Relaxed structures from a DFT study of the bcc Mo(110) / 1 atomic plane of bcc Ta(110) / bcc Mo(110) junction

They can include metastable forms and reference structures, such as a clean host or a free molecule. Learned potentials proposed many of the starting structures, and made any amorphous part.

The stack (Mo40Ta4), relaxed in r2SCAN under constraints:
44
Lattice="5.5462 0 0 -1.8487 5.229 0 0 0 36" pbc="T T F"
Mo 0.924 1.307 6.5
Mo 3.697 1.307 6.5
Mo 0 3.922 6.5
Mo 2.773 3.922 6.5
Mo 0 0 8.696
Mo 2.773 0 8.696
Mo -0.924 2.615 8.696
Mo 1.849 2.615 8.696
Mo 0.925 1.307 10.901
Mo 3.698 1.307 10.901
Mo 0 3.922 10.901
Mo 2.773 3.922 10.901
Mo 0.001 0 13.097
Mo 2.774 0 13.098
Mo -0.924 2.614 13.097
Mo 1.849 2.614 13.097
Mo 0.925 1.307 15.278
Mo 3.698 1.308 15.278
Mo 0 3.922 15.278
Mo 2.773 3.922 15.278
Ta 0 0 17.56
Ta 2.774 0 17.56
Ta -0.924 2.615 17.56
Ta 1.849 2.615 17.56
Mo 0.925 1.308 19.842
Mo 3.698 1.308 19.842
Mo 0.001 3.923 19.842
Mo 2.774 3.922 19.842
Mo 0.001 0.001 22.023
Mo 2.774 0.001 22.023
Mo -0.924 2.616 22.023
Mo 1.849 2.616 22.023
Mo 0.925 1.308 24.219
Mo 3.698 1.308 24.219
Mo 0.001 3.923 24.219
Mo 2.774 3.923 24.219
Mo 0 0 26.425
Mo 2.773 0 26.425
Mo -0.924 2.615 26.425
Mo 1.849 2.615 26.425
Mo 0.925 1.308 28.62
Mo 3.698 1.308 28.62
Mo 0 3.922 28.62
Mo 2.773 3.922 28.62

One of the parted halves (Mo20Ta4), relaxed in r2SCAN with the first 8 atoms held:
24
Lattice="5.5462 0 0 -1.8487 5.229 0 0 0 36" pbc="T T F"
Mo 0.924 1.307 6.5
Mo 3.697 1.307 6.5
Mo 0 3.922 6.5
Mo 2.773 3.922 6.5
Mo 0 0 8.696
Mo 2.773 0 8.696
Mo -0.924 2.615 8.696
Mo 1.849 2.615 8.696
Mo 0.925 1.308 10.902
Mo 3.698 1.307 10.902
Mo 0 3.922 10.902
Mo 2.774 3.922 10.902
Mo 0 0 13.097
Mo 2.774 0 13.098
Mo -0.924 2.615 13.098
Mo 1.849 2.615 13.097
Mo 0.925 1.308 15.282
Mo 3.698 1.308 15.283
Mo 0.001 3.923 15.283
Mo 2.774 3.922 15.282
Ta 0.001 0.001 17.496
Ta 2.774 0.001 17.495
Ta -0.924 2.615 17.496
Ta 1.85 2.616 17.496

One of the parted halves (Mo20), relaxed in r2SCAN with the first 8 atoms held:
20
Lattice="5.5462 0 0 -1.8487 5.229 0 0 0 36" pbc="T T F"
Mo 0 0 26.425
Mo 2.773 0 26.425
Mo -0.924 2.615 26.425
Mo 1.849 2.615 26.425
Mo 0.925 1.308 28.62
Mo 3.698 1.308 28.62
Mo 0 3.922 28.62
Mo 2.773 3.922 28.62
Mo 0.925 1.309 19.933
Mo 3.698 1.308 19.934
Mo 0 3.922 19.934
Mo 2.773 3.924 19.934
Mo 0 0.001 22.005
Mo 2.773 0.001 22.005
Mo -0.924 2.616 22.005
Mo 1.849 2.615 22.006
Mo 0.925 1.308 24.224
Mo 3.698 1.308 24.224
Mo 0 3.922 24.223
Mo 2.774 3.923 24.224
